Relaxed surfaces of Tl2MgNiAl10F36 (P-1)

Miller indices refer to the conventional cell with roughly a = 7.0 Å, b = 12.1 Å, c = 7.2 Å, alpha = 90.0°, beta = 89.8°, gamma = 90.0°. A slab's termination, or an adsorbate's site, needn't be the most stable one. Unless it was free, the lattice is the bulk crystal's, which may come from another functional.

A (010) slab (10 Al, 36 F, 1 Mg, 1 Ni and 2 Tl atoms, net moment 1.9 μB), relaxed in r2SCAN with the first 20 atoms held:
50
Lattice="7.0469 0 0 0.0247 7.1603 0 0 0 26.5415" pbc="T T F"
F 1.798 3.861 11.075
F 0.201 1.891 11.2
F 3.311 1.812 11.279
Mg 0 0 11.533
Al 3.523 0 11.533
Al 0.012 3.58 11.533
Al 3.536 3.58 11.533
F 3.76 5.348 11.786
F 6.87 5.269 11.866
F 5.177 0.291 12.03
F 5.273 3.299 11.991
F 3.027 0.203 13.294
F 0.528 3.292 13.259
F 3.077 3.366 13.292
F 0.456 0.259 13.429
F 1.83 5.36 14.23
Tl 5.415 1.809 14.634
Al 1.77 3.581 14.554
Al 1.786 7.135 14.57
F 1.817 1.779 14.892
F 5.177 0.294 6.975
F 3.945 3.322 7.39
F 6.623 3.377 7.376
Tl 1.774 4.527 7.68
F 5.21 5.363 8.32
Al 5.288 3.534 8.475
Al 5.324 7.158 8.598
F 5.307 1.778 9.006
F 6.711 6.918 9.601
F 4.001 3.78 9.846
F 6.553 3.855 9.839
F 3.995 6.98 9.788
F 1.885 6.876 11.162
F 3.124 3.782 15.793
F 0.546 3.751 15.865
F 0.496 6.918 15.868
F 3.054 6.949 15.887
F 5.331 6.936 17.079
F 3.61 1.799 17.279
Al 3.452 3.574 17.493
Al 0.033 7.077 17.538
Al 3.548 7.142 17.667
Ni 0.067 3.559 17.806
F 5.151 3.66 17.775
F 3.355 5.324 17.796
F 6.806 1.597 17.88
F 1.723 0.138 18.036
F 0.035 5.499 18.239
F 1.956 3.35 18.334
F 4.05 0.204 19.245

A (010) slab (10 Al, 36 F, 1 Mg, 1 Ni and 2 Tl atoms, net moment 2 μB), relaxed in r2SCAN with the first 21 atoms held:
50
Lattice="7.0469 0 0 0.0247 7.1603 0 0 0 25.316" pbc="T T F"
F 5.254 5.382 10.424
Al 5.286 0.025 10.746
Tl 1.656 5.351 10.682
Al 5.302 3.58 10.762
F 5.242 1.801 11.086
F 6.615 6.901 11.887
F 3.995 3.795 12.024
F 4.044 6.957 12.022
F 6.543 3.869 12.057
F 1.798 3.861 13.325
F 1.895 6.869 13.286
F 3.311 1.812 13.53
F 0.201 1.891 13.45
Mg 0 0 13.783
Al 3.523 0 13.783
Al 0.012 3.58 13.783
Al 3.536 3.58 13.783
F 3.76 5.348 14.037
F 6.87 5.269 14.116
F 5.273 3.299 14.241
F 5.177 0.291 14.28
F 6.934 1.64 6.821
F 4.923 3.835 6.763
F 0.126 5.764 6.937
Ni 6.958 3.711 6.991
F 1.925 3.63 7.184
F 5.095 7.112 7.184
F 3.547 1.815 7.46
Al 6.879 0.14 7.589
Al 3.536 3.65 7.717
F 3.351 5.518 7.843
Al 3.462 0.117 7.905
F 1.692 0.236 7.942
F 6.473 0.195 9.283
F 6.396 3.376 9.434
F 3.825 3.474 9.413
F 3.899 0.266 9.551
F 2.967 0.111 15.439
F 0.522 3.31 15.469
F 3.042 3.445 15.465
F 0.433 0.238 15.693
F 1.635 5.343 16.614
F 1.874 1.77 16.93
Al 1.806 3.56 16.896
Al 1.883 7.123 16.907
Tl 6.045 1.535 17.558
F 0.312 3.396 17.935
F 3.268 7.021 17.916
F 3.031 3.714 18.048
F 0.561 0.032 18.182

A (001) slab (20 Al, 72 F, 2 Mg, 2 Ni and 4 Tl atoms, net moment 4 μB), relaxed in r2SCAN with the first 43 atoms held:
100
Lattice="7.0469 0 0 0.0019 12.1101 0 0 0 28.7215" pbc="T T F"
F 1.895 5.531 12.314
F 0.53 10.387 12.307
F 5.275 11.656 12.312
F 6.635 4.143 12.374
F 4.052 4.312 12.403
F 3.079 10.355 12.381
Al 0.012 0.004 12.593
Al 3.536 0.004 12.593
Al 5.302 3.026 12.589
Ni 0.013 6.059 12.593
Al 3.537 6.059 12.593
Al 1.772 9.093 12.597
F 3.995 1.763 12.805
F 3.022 7.807 12.783
F 0.439 7.976 12.811
F 1.798 0.463 12.874
F 6.543 1.731 12.879
F 5.179 6.588 12.872
F 6.872 11.783 14.282
Tl 1.656 3.108 14.36
F 5.254 3.365 14.391
F 3.306 5.784 14.405
F 1.831 9.419 14.376
F 3.762 11.863 14.361
F 0.276 5.654 14.494
F 1.895 0.505 15.882
F 6.615 1.905 15.912
F 5.291 6.502 15.878
F 0.541 7.786 15.888
F 4.044 1.77 15.968
F 3.097 7.817 15.973
Mg 0.025 0.009 16.173
Al 3.548 0.009 16.173
Al 5.31 3.046 16.195
Al 0.026 6.064 16.173
Al 3.549 6.064 16.173
Al 1.788 9.082 16.151
F 4.001 4.31 16.373
F 0.483 10.223 16.435
F 3.054 10.358 16.378
F 6.557 4.342 16.458
F 1.807 5.625 16.468
F 5.203 11.622 16.465
Tl 2.035 3.93 6.528
F 5.015 3.374 7.288
F 0.317 5.64 7.308
F 3.287 5.807 7.339
F 1.897 9.48 7.299
F 1.905 0.33 8.464
F 6.517 1.826 8.705
F 5.298 6.498 8.782
F 0.501 7.783 8.801
F 5.129 11.645 8.829
F 3.926 1.719 8.877
Al 5.252 3.07 8.943
F 3.116 7.834 8.943
Al 1.775 9.082 8.923
Mg 0.022 0.04 9.013
Al 0.038 5.994 8.959
Al 3.528 6.038 9.02
Al 3.478 0.029 9.128
F 6.545 4.294 9.313
F 0.437 10.279 9.252
F 3.971 4.309 9.386
F 1.786 5.626 9.4
F 3.069 10.413 9.356
Tl 5.432 8.818 10.448
F 6.808 6.406 10.715
F 5.263 2.658 10.83
F 3.782 6.354 10.833
F 1.781 8.808 10.812
F 0.203 0.343 10.9
F 3.311 0.301 10.861
Tl 5.379 9.362 17.845
F 6.866 6.404 17.935
F 1.821 8.626 17.925
F 3.37 0.203 18.019
F 5.307 2.81 17.972
F 3.768 6.3 17.984
F 0.088 0.279 18.116
F 0.52 10.277 19.446
F 5.248 11.647 19.523
Al 1.774 9.067 19.605
Al 5.306 2.976 19.681
Al 3.589 6.091 19.697
F 3.018 10.275 19.65
F 4.082 4.348 19.788
Al 0.005 0.012 19.864
Al 3.506 0.049 19.879
F 1.765 0.484 19.907
Ni 0.019 6.086 19.876
F 3.996 1.867 19.98
F 6.51 4.208 20.007
F 1.962 5.593 20.003
F 3.062 7.813 20.001
F 6.484 1.769 20.123
F 5.149 6.536 20.307
F 0.607 7.945 20.261
F 6.98 11.687 21.472
F 3.649 11.922 21.523

A (100) slab (20 Al, 72 F, 2 Mg, 2 Ni and 4 Tl atoms, net moment 4 μB), relaxed in r2SCAN with the first 39 atoms held:
100
Lattice="7.1603 0 0 -0.0144 12.1101 0 0 0 28.4948" pbc="T T F"
F 1.774 5.777 11.477
F 0.204 7.808 11.692
F 6.957 10.348 11.737
F 3.794 10.351 11.698
F 3.395 7.801 11.757
F 0.309 0.496 12.893
F 3.871 5.526 12.881
F 3.317 0.457 12.979
F 6.877 5.615 12.983
F 5.385 8.75 12.952
Al 0.029 9.072 13.002
Al 3.583 9.088 13.006
F 1.804 9.412 12.952
Tl 1.828 3.101 13.126
F 0.298 7.776 14.248
F 3.877 10.382 14.247
F 3.375 7.97 14.34
F 6.909 10.213 14.308
F 1.695 5.646 14.507
F 5.293 0.332 14.569
Mg 0.024 -0.001 14.764
Al 3.604 -0.001 14.764
Al 0.017 6.054 14.764
Ni 3.597 6.054 14.764
F 5.499 6.462 15.02
F 1.902 11.776 14.959
F 0.285 1.895 15.22
F 3.819 4.138 15.188
F 3.318 1.726 15.281
F 6.897 4.332 15.28
Tl 5.367 9.007 16.401
Al 0.005 3.036 16.526
Al 3.611 3.02 16.522
F 0.317 6.493 16.544
F 3.877 11.651 16.549
F 5.39 2.696 16.575
F 1.809 3.358 16.575
F 3.324 6.582 16.646
F 6.886 11.612 16.635
F 3.694 7.76 6.856
F 6.838 10.321 7.085
F 1.627 5.996 7.175
F 3.767 10.55 7.209
F 1.928 0.073 7.308
F 5.223 0.482 7.281
F 5.861 6.355 7.283
Ni 3.663 6.148 7.652
Mg 7.123 12.051 7.664
Al 3.607 0.034 7.768
Al 0.153 5.869 7.939
F 0.209 1.804 8.212
F 3.378 1.783 8.242
F 7.007 4.225 8.189
F 3.806 4.274 8.158
Tl 5.278 9.076 8.406
F 5.389 2.771 9.529
Al 0.021 2.94 9.501
Al 3.603 3.059 9.456
F 1.799 3.34 9.524
F 0.311 6.535 9.502
F 3.305 6.539 9.548
F 3.79 11.713 9.494
F 6.917 11.655 9.561
F 3.766 4.322 10.731
F 7.003 4.334 10.727
F 0.217 1.764 10.805
F 3.404 1.779 10.786
F 5.41 6.308 10.971
F 1.814 11.868 11.029
Al 3.598 6.077 11.235
Al -0.001 12.076 11.243
Al 0.001 6.069 11.294
Al 3.582 12.109 11.254
F 5.366 0.247 11.433
F 0.186 1.775 17.787
F 3.804 4.277 17.756
F 6.954 4.28 17.799
F 3.42 1.706 17.899
F 3.389 9.912 17.925
F 5.374 6.314 18.107
F 1.794 11.918 18.083
Al 3.54 12.031 18.208
Al 7.155 0.066 18.334
Al 3.58 5.988 18.33
Al 7.141 5.999 18.31
F 1.766 5.791 18.412
F 5.299 0.098 18.516
F 0.08 7.8 18.876
F 7.052 10.363 18.857
F 3.39 7.692 19.039
Al 3.438 9.379 19.539
F 3.47 11.204 19.859
F 0.232 0.502 19.959
F 3.664 5.375 19.952
F 7.038 5.526 19.975
Al 7.084 9.095 20.031
F 5.132 9.203 19.978
F 1.814 9.28 20.176
Tl 1.673 3.798 20.487
F 6.98 8.872 21.653

A (110) slab (20 Al, 72 F, 2 Mg, 2 Ni and 4 Tl atoms, net moment 4 μB), relaxed in r2SCAN with the first 41 atoms held:
100
Lattice="7.1603 0 0 -0.0387 14.0121 0 0 0 26.5835" pbc="T T F"
F 6.872 3.485 11.14
F 1.671 5.01 11.133
F 3.77 10.489 11.072
F 6.933 10.467 11.104
F 1.785 12.131 11.244
F 5.366 1.42 11.437
F 5.361 8.475 11.351
Al 3.587 1.728 11.554
Al 7.141 1.739 11.565
Al -0.007 5.234 11.56
Ni 3.573 5.234 11.56
Al 0.005 8.729 11.556
Al 3.559 8.74 11.567
Al -0.027 12.24 11.56
Al 3.554 12.24 11.56
F 1.78 9.047 11.684
F 1.785 1.992 11.77
F 5.322 12.349 11.877
F 0.213 0 12.017
F 5.475 5.457 11.987
F 0.274 6.982 11.981
F 3.338 13.99 12.049
F 3.351 7.103 12.157
F 0.27 11.838 13.238
F 3.775 2.211 13.281
F 6.966 2.173 13.333
F 0.293 4.717 13.32
F 6.885 9.057 13.258
F 3.852 9.235 13.29
F 3.278 11.761 13.293
F 3.3 4.743 13.453
F 5.396 3.82 14.54
Tl 5.342 6.963 14.461
Al 0.005 3.461 14.606
Al 3.585 3.461 14.606
F 1.877 10.081 14.607
Mg -0.014 10.467 14.606
Al 3.566 10.467 14.606
F 5.254 10.853 14.605
F 1.774 3.102 14.671
Tl 1.789 13.972 14.75
F 3.533 7.821 7.085
F 3.736 12.79 7.2
F -0.002 8.294 7.278
Tl 5.229 9.839 7.328
F 6.993 5.663 7.391
F 1.846 0.034 8.154
F 5.3 0.412 8.249
F 1.776 6.736 8.525
Al 7.101 7.02 8.47
Al 3.576 13.827 8.525
Tl 1.456 3.968 8.61
Al 3.526 7.105 8.625
Mg 7.146 0.057 8.675
F 5.307 7.315 8.661
F 3.723 5.608 9.465
F 3.385 1.13 9.747
F 0.227 1.484 9.824
F 6.894 5.728 9.825
F 0.197 8.265 9.799
F 3.315 8.364 9.799
F 6.885 12.643 9.828
F 3.797 12.666 9.806
F 3.773 3.343 10.91
F 3.838 2.13 15.758
F 6.905 2.058 15.816
F 3.88 9.193 15.81
F 0.247 12.026 15.793
F 3.351 4.596 15.912
F 0.127 4.669 15.877
F 3.261 11.742 15.92
F 6.877 9.161 15.992
F 3.451 6.937 16.383
F -0.003 6.944 17.037
F 3.324 13.915 17.151
F 5.262 5.389 17.313
F 1.802 8.718 17.363
F 5.343 12.247 17.387
Al 3.539 8.484 17.481
Al 7.096 12.146 17.485
F -0.015 13.975 17.516
Al 7.027 1.789 17.568
Al 3.477 5.448 17.552
Ni 3.547 1.841 17.702
F 1.717 5.27 17.74
Al 7.119 8.653 17.713
F 1.583 1.831 17.783
Al 7.059 5.305 17.761
F 5.272 8.467 17.79
Al 3.505 12.143 17.779
F 1.638 12.172 17.942
F 6.927 3.467 17.999
F 3.569 10.307 18.037
F 5.422 1.529 18.134
F 6.985 10.521 18.056
F 3.624 3.768 18.269
F 3.456 6.953 18.633
F 0.224 8.35 19.318
F 6.824 5.579 19.373
F 3.767 12.628 19.355
